Relaxed crystal structures

KHf2Te6 (Amm2), relaxed in r2SCAN+rVV10:
{"group": "Amm2", "cell": {"a": 5.994, "b": 3.995, "c": 23.317}, "sites": [["K", "2a", 0, 0, 0], ["Hf", "2a", 0, 0, 0.1803], ["Hf", "2b", 0.5, 0, 0.823], ["Te", "2a", 0, 0, 0.7717], ["Te", "2b", 0.5, 0, 0.2316], ["Te", "4c", 0.2479, 0, 0.6102], ["Te", "4c", 0.2552, 0, 0.3929]]}

KTh2Te6 (Amm2), relaxed in r2SCAN+rVV10:
{"group": "Amm2", "cell": {"a": 6.147, "b": 4.41, "c": 23.672}, "sites": [["K", "2a", 0, 0, 0], ["Th", "2a", 0, 0, 0.1816], ["Th", "2b", 0.5, 0, 0.8264], ["Te", "2a", 0, 0, 0.7787], ["Te", "2b", 0.5, 0, 0.2293], ["Te", "4c", 0.2494, 0, 0.6054], ["Te", "4c", 0.2535, 0, 0.402]]}

KLaThTe4 (I212121), relaxed in r2SCAN+rVV10:
{"group": "I2_12_12_1", "cell": {"a": 9.694, "b": 9.651, "c": 9.764}, "sites": [["K", "4a", 0.3797, 0, 0.25], ["La", "4b", 0.25, 0.3659, 0], ["Th", "4c", 0, 0.25, 0.3805], ["Te", "8d", 0.0644, 0.0759, 0.0839], ["Te", "8d", 0.3145, 0.3271, 0.3315]]}

KTh2SbTe3 (Cc), relaxed in r2SCAN+rVV10:
{"group": "Cc", "cell": {"a": 9.621, "b": 13.638, "c": 8.339, "beta": 125.76}, "sites": [["K", "4a", 0.75, 0.8765, 0.25], ["Th", "4a", 0.928, 0.1843, 0.3632], ["Th", "4a", 0.3271, 0.9364, 0.6393], ["Sb", "4a", 0.5648, 0.0846, -0.0023], ["Te", "4a", 0.0181, -0.002, 0.1611], ["Te", "4a", 0.1032, 0.7522, 0.3411], ["Te", "4a", 0.3142, 0.1696, 0.5003]]}

K2W3Mo3Te6 (P-6), relaxed in r2SCAN+rVV10:
{"group": "P-6", "cell": {"a": 9.675, "c": 4.572}, "sites": [["K", "1c", "1/3", "2/3", 0], ["K", "1f", "2/3", "1/3", 0.5], ["Mo", "3j", 0.0305, 0.1719, 0], ["W", "3k", -0.03, -0.1694, 0.5], ["Te", "3j", 0.3657, 0.302, 0], ["Te", "3k", -0.3674, -0.3037, 0.5]]}

KAcTe2 (Fm-3m), relaxed in r2SCAN+rVV10:
{"group": "Fm-3m", "cell": {"a": 8.153}, "sites": [["K", "4a", 0, 0, 0], ["Ac", "4b", 0.5, 0.5, 0.5], ["Te", "8c", 0.25, 0.25, 0.25]]}

KAcTe2 (Fm-3m), relaxed in r2SCANh:
{"group": "Fm-3m", "cell": {"a": 8.195}, "sites": [["K", "4a", 0, 0, 0], ["Ac", "4b", 0.5, 0.5, 0.5], ["Te", "8c", 0.25, 0.25, 0.25]]}

K2Nb3Tc3Te6 (P-6), relaxed in r2SCAN+rVV10:
{"group": "P-6", "cell": {"a": 9.644, "c": 4.624}, "sites": [["K", "1c", "1/3", "2/3", 0], ["K", "1f", "2/3", "1/3", 0.5], ["Nb", "3j", 0.0326, 0.1773, 0], ["Tc", "3k", -0.0326, -0.1729, 0.5], ["Te", "3j", 0.3729, 0.3074, 0], ["Te", "3k", -0.3614, -0.2931, 0.5]]}
